Relaxed point defects in TeHf2N8Ti6 (Cmmm)

Each is one defect in a periodic cell, named by the atoms that it adds and removes. Nearby atoms may have rearranged, and its site needn't be the most stable one. Unless it was free, the lattice is the bulk crystal's, which may come from another functional.

One interstitial He atom (HeHf4N16Te2Ti12), relaxed in r2SCAN with the lattice free:
35
Lattice="0 0.0007 -8.4664 4.2279 0.0014 -12.6997 6.3407 -12.6204 -25.3987" pbc="T T T"
N 8.446 -9.501 -38.139
Ti 8.446 -9.358 -36.022
N 8.446 -9.501 -33.906
N 6.331 -9.481 -31.789
Ti 8.448 -9.359 -31.789
Hf 6.333 -9.894 -29.673
N 6.332 -7.412 -29.672
Ti 6.331 -5.241 -29.674
N 6.331 -9.479 -27.556
Ti 6.332 -7.317 -27.556
N 6.331 -5.235 -27.555
Hf 6.333 -9.893 -25.439
N 6.332 -7.413 -25.439
Ti 6.332 -5.241 -25.436
N 4.218 -7.396 -23.322
Ti 6.332 -7.317 -23.322
Ti 4.217 -5.317 -23.322
N 6.331 -5.25 -23.322
Ti 4.217 -7.393 -21.205
N 4.217 -5.217 -21.205
Hf 4.216 -2.759 -21.205
N 4.218 -7.397 -19.089
Ti 4.217 -5.317 -19.089
N 4.217 -3.151 -19.088
Ti 4.217 -7.393 -16.973
N 4.217 -5.217 -16.972
Hf 4.216 -2.76 -16.972
Te 4.227 -0.005 -16.974
Ti 2.102 -3.272 -14.855
N 4.218 -3.152 -14.855
N 2.103 -3.132 -12.739
Te 4.228 -0.006 -12.738
Ti 2.102 -3.281 -10.622
He 2.106 -1.116 -10.623
N 2.103 -3.132 -8.504
